Relaxed crystal structures

CaAg2VO4 (P42/mcm), relaxed in r2SCAN+U:
{"group": "P4_2/mcm", "cell": {"a": 4.804, "c": 11.138}, "sites": [["Ag", "4f", 0, 0.5, 0], ["Ca", "2b", 0, 0, 0.25], ["V", "2d", 0.5, 0.5, 0.25], ["O", "8o", 0.2941, 0.2941, 0.1587]]}

CaAg2VO4 (P-1), relaxed in r2SCAN+U:
{"group": "P-1", "cell": {"a": 5.747, "b": 9.386, "c": 5.642, "alpha": 102.57, "beta": 116.78, "gamma": 79.57}, "sites": [["Ca", "2i", 0.4704, 0.1179, 0.2839], ["V", "2i", -0.0265, 0.176, 0.788], ["O", "2i", 0.8283, 0.2749, 0.5204], ["O", "2i", 0.0738, 0.2786, 1.1101], ["O", "2i", 0.7359, 0.0705, 0.7221], ["O", "2i", 0.253, 0.0718, 0.8112], ["Ag", "2i", 0.2654, 0.4964, 0.2559], ["Ag", "2i", 0.7066, 0.4119, 0.1685]]}

CaAgVO4 (Cmcm), no spin, relaxed in r2SCAN+U:
{"group": "Cmcm", "cell": {"a": 5.91, "b": 9.342, "c": 7.069}, "sites": [["Ca", "4a", 0, 0, 0], ["V", "4c", 0, 0.3539, 0.25], ["Ag", "4c", 0, 0.6903, 0.25], ["O", "8f", 0, 0.2473, 0.0558], ["O", "8g", 0.2409, 0.4615, 0.25]]}

CaAg2VO4 (P-1), relaxed in r2SCAN+U:
{"group": "P-1", "cell": {"a": 5.553, "b": 5.621, "c": 41.82, "alpha": 90.15, "beta": 89.89, "gamma": 115.92}, "sites": [["V", "2i", 0.4817, 0.6647, 0.0456], ["Ca", "2i", 0.8393, 0.3228, 0.0364], ["O", "2i", 0.2661, 0.6309, 0.0148], ["O", "2i", 0.3534, 0.7669, 0.0767], ["O", "2i", 0.8103, 0.8914, 0.0406], ["O", "2i", 0.4621, 0.3579, 0.0537], ["Ca", "2i", 0.1382, 0.0284, 0.0849], ["V", "2i", 0.7847, 0.3749, 0.1261], ["Ag", "2i", 0.4481, 0.7062, 0.1264], ["O", "2i", 0.8909, 0.2756, 0.0926], ["O", "2i", 0.8955, 0.2723, 0.1587], ["O", "2i", 0.4369, 0.238, 0.1274], ["O", "2i", 0.9117, 0.7194, 0.1264], ["Ca", "2i", 0.1349, 0.0197, 0.1688], ["V", "2i", 0.4864, 0.6701, 0.2099], ["Ag", "2i", 0.8261, 0.335, 0.2111], ["O", "2i", 0.3852, 0.7752, 0.1769], ["O", "2i", 0.3736, 0.7852, 0.2413], ["O", "2i", 0.8347, 0.8024, 0.2108], ["O", "2i", 0.3511, 0.3253, 0.2108], ["Ca", "2i", 0.1316, 0.0252, 0.2533], ["V", "2i", 0.7828, 0.3784, 0.2963], ["Ag", "2i", 0.4401, 0.6944, 0.2903], ["O", "2i", 0.8921, 0.2729, 0.2635], ["O", "2i", 0.8908, 0.2835, 0.3296], ["O", "2i", 0.4338, 0.2423, 0.2953], ["O", "2i", 0.9116, 0.7233, 0.2956], ["Ca", "2i", 0.1309, 0.0254, 0.3374], ["V", "2i", 0.4776, 0.6772, 0.3738], ["Ag", "2i", 0.7844, 0.287, 0.3859], ["O", "2i", 0.3898, 0.7825, 0.3404], ["O", "2i", 0.2777, 0.715, 0.4039], ["O", "2i", 0.8173, 0.871, 0.3813], ["O", "2i", 0.416, 0.3515, 0.3718], ["Ag", "2i", 0.0599, 0.9354, 0.4333], ["Ag", "2i", 0.5667, 0.4355, 0.4435], ["Ag", "2i", 0.5747, 0.948, 0.4453], ["Ag", "2i", 0.061, 0.4245, 0.4452], ["Ag", "2i", 0.2508, 0.7464, 0.4995], ["Ag", "2i", 0.2425, 0.2407, 0.4999]]}

CaAg2VO4 (P-1), relaxed in r2SCAN+U:
{"group": "P-1", "cell": {"a": 5.782, "b": 29.29, "c": 7.137, "alpha": 96.81, "beta": 89.93, "gamma": 93.86}, "sites": [["Ca", "1a", 0, 0, 0], ["Ca", "1b", 0, 0, 0.5], ["V", "2i", 0.5164, 0.0476, 0.7735], ["O", "2i", 0.2611, 0.0125, 0.7559], ["O", "2i", 0.747, 0.0123, 0.756], ["O", "2i", 0.5288, 0.0818, 0.5971], ["O", "2i", 0.5284, 0.0814, 0.9838], ["Ag", "2i", 0.5214, 0.0618, 0.2811], ["Ca", "2i", 0.5552, 0.1612, 0.0792], ["Ca", "2i", 0.5555, 0.1615, 0.5778], ["V", "2i", 0.0388, 0.1137, 0.3053], ["O", "2i", 0.2948, 0.1485, 0.3226], ["O", "2i", 0.8092, 0.1493, 0.3226], ["O", "2i", 0.0265, 0.0798, 0.0952], ["O", "2i", 0.0261, 0.0797, 0.4823], ["Ag", "2i", 0.0328, 0.0995, 0.7982], ["V", "2i", 0.0731, 0.2093, 0.8517], ["O", "2i", 0.2981, 0.1723, 0.8338], ["O", "2i", 0.8134, 0.1756, 0.8356], ["O", "2i", 0.0976, 0.2429, 0.6735], ["O", "2i", 0.0985, 0.2431, 1.0622], ["Ag", "2i", 0.0814, 0.2236, 0.3583], ["Ca", "2i", 0.1065, 0.3233, 0.1535], ["Ca", "2i", 0.1054, 0.3232, 0.6607], ["V", "2i", 0.5983, 0.2758, 0.3843], ["O", "2i", 0.3707, 0.3139, 0.402], ["O", "2i", 0.8612, 0.3078, 0.3988], ["O", "2i", 0.5801, 0.2409, 0.1781], ["O", "2i", 0.5805, 0.2414, 0.5583], ["Ag", "2i", 0.536, 0.257, 0.8761], ["V", "2i", 0.6896, 0.3593, 0.925], ["O", "2i", 0.3889, 0.344, 0.9159], ["O", "2i", 0.8523, 0.3117, 0.9041], ["O", "2i", 0.7974, 0.3851, 0.7368], ["O", "2i", 0.7891, 0.3866, 1.1349], ["Ag", "2i", 0.5379, 0.388, 0.4205], ["Ag", "2i", 0.2664, 0.4622, 0.3666], ["Ag", "2i", 0.7723, 0.4641, 0.3141], ["Ag", "2i", -0.0277, 0.4544, 0.6866], ["Ag", "2i", 0.4757, 0.4558, 0.7063], ["Ag", "2i", 0.2408, 0.492, 0.0154]]}

CaAg2VO4 (P1), relaxed in r2SCAN+U:
{"group": "P1", "cell": {"a": 5.482, "b": 5.577, "c": 42.042, "alpha": 92.11, "beta": 89.9, "gamma": 115.22}, "sites": [["Ca", "1a", 0.03, 0.74, 0.974], ["V", "1a", 0.3209, 0.3114, 0.957], ["O", "1a", 0.2872, 0.5771, 0.9406], ["O", "1a", 0.2677, 1.0611, 0.9291], ["O", "1a", 0.6256, 0.39, 0.9757], ["O", "1a", 0.0596, 0.1578, 0.9815], ["V", "1a", 0.4656, 0.6061, 0.0397], ["Ca", "1a", 0.8081, 0.2364, 0.0228], ["O", "1a", 0.2222, 0.6368, 0.016], ["O", "1a", 0.4234, 0.7317, 0.075], ["O", "1a", 0.7912, 0.8057, 0.0287], ["O", "1a", 0.4283, 0.2858, 0.042], ["Ca", "1a", 0.1372, -0.0483, 0.0726], ["V", "1a", 0.7982, 0.3304, 0.1129], ["Ag", "1a", 0.4515, 0.6364, 0.1243], ["O", "1a", 0.9059, 0.2392, 0.0783], ["O", "1a", 0.9161, 0.2322, 0.145], ["O", "1a", 0.4485, 0.1926, 0.1149], ["O", "1a", 0.9253, 0.6749, 0.1151], ["Ca", "1a", 0.154, -0.0102, 0.1573], ["V", "1a", 0.5165, 0.6468, 0.2023], ["Ag", "1a", 0.856, 0.3117, 0.1978], ["O", "1a", 0.3923, 0.7582, 0.1721], ["O", "1a", 0.4235, 0.7569, 0.236], ["O", "1a", 0.8665, 0.7806, 0.2002], ["O", "1a", 0.3808, 0.3009, 0.2002], ["Ca", "1a", 0.1716, 0.0116, 0.2423], ["V", "1a", 0.8241, 0.3796, 0.2837], ["Ag", "1a", 0.4859, 0.7114, 0.2868], ["O", "1a", 0.9223, 0.2649, 0.2505], ["O", "1a", 0.9355, 0.2826, 0.3164], ["O", "1a", 0.4734, 0.2473, 0.2842], ["O", "1a", 0.9575, 0.7254, 0.2842], ["Ca", "1a", 0.1822, 0.0396, 0.3265], ["V", "1a", 0.542, 0.698, 0.3691], ["Ag", "1a", 0.8822, 0.3641, 0.3685], ["O", "1a", 0.4285, 0.7975, 0.3369], ["O", "1a", 0.4401, 0.816, 0.4017], ["O", "1a", 0.8926, 0.8313, 0.3688], ["O", "1a", 0.4075, 0.3523, 0.3688], ["Ca", "1a", 0.1941, 0.0669, 0.4111], ["V", "1a", 0.8469, 0.4352, 0.4533], ["Ag", "1a", 0.5077, 0.7664, 0.4523], ["O", "1a", 0.9486, 0.3174, 0.4205], ["O", "1a", 0.9555, 0.3409, 0.4863], ["O", "1a", 0.4961, 0.3026, 0.4531], ["O", "1a", 0.9802, 0.7807, 0.4531], ["Ca", "1a", 0.2053, 0.0947, 0.4952], ["V", "1a", 0.5624, 0.755, 0.5361], ["Ag", "1a", 0.903, 0.4221, 0.5386], ["O", "1a", 0.456, 0.8472, 0.503], ["O", "1a", 0.4521, 0.8805, 0.5674], ["O", "1a", 0.9131, 0.8892, 0.5373], ["O", "1a", 0.4279, 0.4099, 0.5373], ["Ca", "1a", 0.2125, 0.1267, 0.58], ["V", "1a", 0.8667, 0.4946, 0.6234], ["Ag", "1a", 0.5289, 0.8181, 0.6167], ["O", "1a", 0.9711, 0.3746, 0.5908], ["O", "1a", 0.9712, 0.4051, 0.6569], ["O", "1a", 0.5158, 0.3621, 0.6222], ["O", "1a", 0.9991, 0.8396, 0.6222], ["Ca", "1a", 0.226, 0.1525, 0.6643], ["V", "1a", 0.5708, 0.8252, 0.7014], ["Ag", "1a", 0.9534, 0.4401, 0.7129], ["O", "1a", 0.479, 0.9062, 0.6669], ["O", "1a", 0.4491, 0.9678, 0.7309], ["O", "1a", 0.9178, 0.9569, 0.7049], ["O", "1a", 0.4323, 0.4842, 0.7047], ["Ag", "1a", 0.0202, 0.8685, 0.7569], ["Ag", "1a", 0.5245, 0.3831, 0.7568], ["Ag", "1a", 0.5325, 0.8763, 0.781], ["Ag", "1a", 0.0244, 0.3788, 0.7788], ["Ag", "1a", 0.2721, 0.1371, 0.8168], ["Ag", "1a", 0.7746, 0.1359, 0.8392], ["Ag", "1a", 0.2834, 0.6483, 0.8386], ["Ag", "1a", 0.7802, 0.6337, 0.8166], ["Ag", "1a", 0.0239, 0.3991, 0.8949], ["Ag", "1a", 0.535, 0.4047, 0.8759], ["Ag", "1a", 0.022, 0.8952, 0.8774], ["Ag", "1a", 0.5394, 0.9056, 0.8995]]}

CaAg2VO4 (P-1), relaxed in r2SCAN+U:
{"group": "P-1", "cell": {"a": 5.43, "b": 5.704, "c": 9.361, "alpha": 89.76, "beta": 105.92, "gamma": 118.32}, "sites": [["Ca", "2i", 0.3188, 0.6618, -0.0274], ["V", "2i", 0.1232, 0.0489, 0.1993], ["O", "2i", 0.2519, 0.0977, 0.391], ["O", "2i", 0.3648, 0.0054, 0.1323], ["O", "2i", 0.1179, 0.3364, 0.1427], ["O", "2i", 0.7793, 0.7572, 0.1439], ["Ag", "2i", 0.7757, 0.2646, 0.4965], ["Ag", "2i", 0.6431, 0.6444, 0.3776]]}

CaAg2VO4 (P-1), relaxed in r2SCAN+U:
{"group": "P-1", "cell": {"a": 5.537, "b": 5.554, "c": 42.128, "alpha": 90.13, "beta": 90.47, "gamma": 115.68}, "sites": [["V", "2i", 0.484, 0.6605, 0.0453], ["Ca", "2i", 0.8429, 0.3211, 0.0359], ["O", "2i", 0.2667, 0.633, 0.0149], ["O", "2i", 0.3601, 0.7618, 0.0767], ["O", "2i", 0.8139, 0.8847, 0.0405], ["O", "2i", 0.4612, 0.3483, 0.0527], ["Ca", "2i", 0.1436, 0.0255, 0.0846], ["V", "2i", 0.7929, 0.3741, 0.1256], ["Ag", "2i", 0.4564, 0.7074, 0.1263], ["O", "2i", 0.8953, 0.2741, 0.0921], ["O", "2i", 0.9069, 0.2726, 0.1581], ["O", "2i", 0.4449, 0.2374, 0.1269], ["O", "2i", 0.9205, 0.7216, 0.1259], ["Ca", "2i", 0.148, 0.0203, 0.1682], ["V", "2i", 0.505, 0.6716, 0.2093], ["Ag", "2i", 0.8432, 0.3343, 0.2105], ["O", "2i", 0.4001, 0.7762, 0.1766], ["O", "2i", 0.3946, 0.7868, 0.2407], ["O", "2i", 0.8537, 0.8048, 0.2103], ["O", "2i", 0.3695, 0.324, 0.2101], ["Ca", "2i", 0.1535, 0.0295, 0.2526], ["V", "2i", 0.806, 0.3836, 0.2956], ["Ag", "2i", 0.4722, 0.7131, 0.2898], ["O", "2i", 0.9106, 0.2741, 0.263], ["O", "2i", 0.9101, 0.2853, 0.329], ["O", "2i", 0.4571, 0.2511, 0.2946], ["O", "2i", 0.9378, 0.7312, 0.2946], ["Ca", "2i", 0.1629, 0.0316, 0.3364], ["V", "2i", 0.5054, 0.6939, 0.3738], ["Ag", "2i", 0.8962, 0.3069, 0.3851], ["O", "2i", 0.4122, 0.784, 0.3396], ["O", "2i", 0.3736, 0.8155, 0.4036], ["O", "2i", 0.8509, 0.8352, 0.3773], ["O", "2i", 0.3759, 0.3504, 0.3765], ["Ag", "2i", 0.9646, 0.7345, 0.4288], ["Ag", "2i", 0.4796, 0.244, 0.4281], ["Ag", "2i", 0.4792, 0.7281, 0.4536], ["Ag", "2i", 0.9748, 0.2363, 0.4509], ["Ag", "2i", 0.2491, 0.0071, 0.4885], ["Ag", "2i", 0.7523, 0.4998, 0.4882]]}

CaAg2VO4 (P-1), relaxed in r2SCAN+U:
{"group": "P-1", "cell": {"a": 5.477, "b": 5.574, "c": 41.518, "alpha": 92.29, "beta": 88.43, "gamma": 115.34}, "sites": [["V", "2i", 0.5339, 0.6001, 0.0418], ["Ca", "2i", 0.8844, 0.2306, 0.0226], ["O", "2i", 0.2716, 0.6354, 0.0231], ["O", "2i", 0.5209, 0.7254, 0.0785], ["O", "2i", 0.8519, 0.8042, 0.0265], ["O", "2i", 0.4954, 0.2774, 0.0421], ["Ca", "2i", 0.2059, 0.9265, 0.0728], ["V", "2i", 0.8596, 0.3081, 0.1145], ["Ag", "2i", 0.4977, 0.5886, 0.1273], ["O", "2i", 0.9798, 0.2226, 0.0798], ["O", "2i", 0.9661, 0.2102, 0.1477], ["O", "2i", 0.5073, 0.169, 0.1158], ["O", "2i", 0.9888, 0.6529, 0.1165], ["Ca", "2i", 0.201, 0.9653, 0.1592], ["V", "2i", 0.5538, 0.6223, 0.2047], ["Ag", "2i", 0.8939, 0.285, 0.2023], ["O", "2i", 0.4404, 0.7386, 0.1741], ["O", "2i", 0.4495, 0.7353, 0.2382], ["O", "2i", 0.905, 0.7549, 0.2033], ["O", "2i", 0.4148, 0.2758, 0.2032], ["Ca", "2i", 0.1983, 0.9844, 0.2464], ["V", "2i", 0.8429, 0.3493, 0.29], ["Ag", "2i", 0.5036, 0.6721, 0.2881], ["O", "2i", 0.9521, 0.235, 0.2566], ["O", "2i", 0.9413, 0.2574, 0.324], ["O", "2i", 0.4912, 0.2161, 0.2893], ["O", "2i", 0.9753, 0.6953, 0.2893], ["Ca", "2i", 0.1895, 0.0073, 0.332], ["V", "2i", 0.5287, 0.6739, 0.3718], ["Ag", "2i", 0.9142, 0.2868, 0.3819], ["O", "2i", 0.4373, 0.765, 0.3378], ["O", "2i", 0.3951, 0.799, 0.4029], ["O", "2i", 0.8765, 0.8143, 0.3744], ["O", "2i", 0.3965, 0.3317, 0.3734], ["Ag", "2i", 0.9739, 0.7166, 0.4273], ["Ag", "2i", 0.4879, 0.2294, 0.4262], ["Ag", "2i", 0.4806, 0.7112, 0.4532], ["Ag", "2i", 0.9762, 0.2199, 0.4495], ["Ag", "2i", 0.2528, 0.0077, 0.4881], ["Ag", "2i", 0.7574, 0.4988, 0.4878]]}

CaAg2VO4 (P-1), no spin, relaxed in r2SCAN+U:
{"group": "P-1", "cell": {"a": 5.573, "b": 5.607, "c": 25.34, "alpha": 88.17, "beta": 90.19, "gamma": 116.39}, "sites": [["V", "2i", 0.458, 0.6617, 0.0728], ["Ca", "2i", 0.844, 0.3566, 0.0674], ["O", "2i", 0.2765, 0.6105, 0.0169], ["O", "2i", 0.2568, 0.719, 0.1172], ["O", "2i", 0.7817, 0.9104, 0.0713], ["O", "2i", 0.4519, 0.364, 0.0926], ["Ca", "2i", 0.1063, 1.0167, 0.1423], ["V", "2i", 0.7357, 0.342, 0.2133], ["Ag", "2i", 0.4054, 0.676, 0.1989], ["O", "2i", 0.843, 0.2352, 0.1602], ["O", "2i", 0.8357, 0.2382, 0.2688], ["O", "2i", 0.3877, 0.2096, 0.2132], ["O", "2i", 0.8667, 0.6892, 0.2098], ["Ca", "2i", 0.0817, 0.9731, 0.2802], ["V", "2i", 0.4164, 0.6279, 0.3409], ["Ag", "2i", 0.8081, 0.2294, 0.3612], ["O", "2i", 0.3352, 0.7303, 0.2837], ["O", "2i", 0.2873, 0.7444, 0.3911], ["O", "2i", 0.7601, 0.7621, 0.3465], ["O", "2i", 0.279, 0.2846, 0.3459], ["Ag", "2i", 0.8641, 0.6381, 0.4309], ["Ag", "2i", 0.3782, 0.1545, 0.4306], ["Ag", "2i", 0.3774, 0.6257, 0.4735], ["Ag", "2i", 0.8744, 0.1295, 0.47]]}

CaAg2VO4 (P-1), relaxed in r2SCAN+U:
{"group": "P-1", "cell": {"a": 5.375, "b": 5.669, "c": 16.388, "alpha": 81.95, "beta": 88.91, "gamma": 62.32}, "sites": [["Ag", "2i", 0.0869, 0.4345, 0.3491], ["Ag", "2i", 0.2005, 0.8905, 0.4086], ["Ag", "2i", 0.2252, 0.2307, 0.5182], ["Ag", "2i", 0.3439, 0.6551, 0.5656], ["Ca", "2i", 0.3377, 0.8382, 0.9599], ["Ca", "2i", 0.4103, 0.7564, 0.1866], ["V", "2i", 0.0118, 0.4728, 0.1107], ["V", "2i", 0.2986, 0.9366, 0.7259], ["O", "2i", 0.0493, 0.507, 0.7893], ["O", "2i", 0.0587, 0.9419, 0.2784], ["O", "2i", 0.0774, 0.1589, 0.0881], ["O", "2i", 0.2667, 0.5695, 0.08], ["O", "2i", 0.307, 0.2832, 0.9365], ["O", "2i", 0.3793, 0.1509, 0.6581], ["O", "2i", 0.42, 0.923, 0.821], ["O", "2i", 0.4722, 0.6147, 0.6991]]}

CaAgVO4 (P-1), no spin, relaxed in r2SCAN+U:
{"group": "P-1", "cell": {"a": 5.456, "b": 5.759, "c": 13.945, "alpha": 75.25, "beta": 89.46, "gamma": 62.76}, "sites": [["Ag", "2i", 0.1518, 0.3212, 0.4116], ["Ag", "2i", 0.2661, 0.7674, 0.4897], ["Ca", "2i", 0.3432, 0.8418, 0.9447], ["Ca", "2i", 0.4263, 0.7095, 0.2216], ["V", "2i", 0.0215, 0.4537, 0.1328], ["V", "2i", 0.2445, 0.0251, 0.6643], ["O", "2i", 0.0027, 0.5618, 0.7469], ["O", "2i", 0.1107, 0.8446, 0.3369], ["O", "2i", 0.0719, 0.1517, 0.1125], ["O", "2i", 0.2757, 0.5501, 0.0934], ["O", "2i", 0.305, 0.2846, 0.924], ["O", "2i", 0.3084, 0.2464, 0.572], ["O", "2i", 0.3912, 0.9925, 0.7763], ["O", "2i", 0.3997, 0.7037, 0.6449]]}

CaAg3VO4 (P-1), no spin, relaxed in r2SCAN+U:
{"group": "P-1", "cell": {"a": 5.342, "b": 5.64, "c": 19.008, "alpha": 85.5, "beta": 88.24, "gamma": 62.43}, "sites": [["Ag", "2i", 0.0352, 0.5151, 0.2991], ["Ag", "2i", 0.1507, 0.973, 0.3504], ["Ag", "2i", 0.6072, 0.4349, 0.3755], ["Ag", "2i", 0.7154, 0.8715, 0.4136], ["Ag", "2i", 0.1689, 0.3344, 0.4444], ["Ag", "2i", 0.2701, 0.772, 0.4876], ["Ca", "2i", 0.344, 0.8288, 0.9655], ["Ca", "2i", 0.3832, 0.7999, 0.1601], ["V", "2i", 0.9959, 0.4988, 0.0949], ["V", "2i", 0.34, 0.87, 0.7646], ["O", "2i", 0.0823, 0.455, 0.8196], ["O", "2i", 0.0178, 1.0104, 0.2385], ["O", "2i", 0.0661, 0.1781, 0.0754], ["O", "2i", 0.256, 0.5889, 0.0684], ["O", "2i", 0.3162, 0.2683, 0.9455], ["O", "2i", 0.4303, 0.0707, 0.7069], ["O", "2i", 0.4492, 0.8759, 0.846], ["O", "2i", 0.5171, 0.5423, 0.7399]]}

CaAg2VO4 (P-1), no spin, relaxed in r2SCAN+U:
{"group": "P-1", "cell": {"a": 5.468, "b": 5.549, "c": 33.157, "alpha": 85.16, "beta": 91.85, "gamma": 115.1}, "sites": [["V", "2i", 0.5313, 0.553, 0.0534], ["Ca", "2i", 0.882, 0.2061, 0.0268], ["O", "2i", 0.2691, 0.6139, 0.0311], ["O", "2i", 0.5252, 0.6326, 0.1005], ["O", "2i", 0.8459, 0.7718, 0.0335], ["O", "2i", 0.49, 0.2293, 0.0512], ["Ca", "2i", 0.2072, 0.8533, 0.0911], ["V", "2i", 0.8646, 0.1962, 0.1414], ["Ag", "2i", 0.5259, 0.4856, 0.1641], ["O", "2i", 0.9757, 0.1479, 0.0969], ["O", "2i", 0.9795, 0.0536, 0.1807], ["O", "2i", 0.5143, 0.0603, 0.1447], ["O", "2i", 0.9985, 0.5379, 0.1461], ["Ca", "2i", 0.2184, 0.8102, 0.1998], ["V", "2i", 0.5716, 0.4165, 0.261], ["Ag", "2i", 0.9019, 0.0946, 0.2447], ["O", "2i", 0.4931, 0.4832, 0.3062], ["O", "2i", 0.4387, 0.5614, 0.2243], ["O", "2i", 0.9196, 0.5554, 0.2544], ["O", "2i", 0.4388, 0.075, 0.2552], ["Ca", "2i", 0.2198, 0.7386, 0.3071], ["V", "2i", 0.8808, 0.0595, 0.3538], ["O", "2i", 0.9746, 0.0002, 0.3095], ["O", "2i", 0.5337, -0.0597, 0.3563], ["O", "2i", 0.0271, 0.4, 0.3602], ["O", "2i", 0.9845, 0.8931, 0.392], ["Ag", "2i", 0.4832, 0.455, 0.3779], ["Ag", "2i", 0.4129, 0.9536, 0.4209], ["Ag", "2i", 0.9182, 0.4467, 0.4249], ["Ag", "2i", 0.841, 0.8772, 0.4598], ["Ag", "2i", 0.3597, 0.3684, 0.4618], ["Ag", "2i", 0.2468, 0.7537, 0.4981]]}
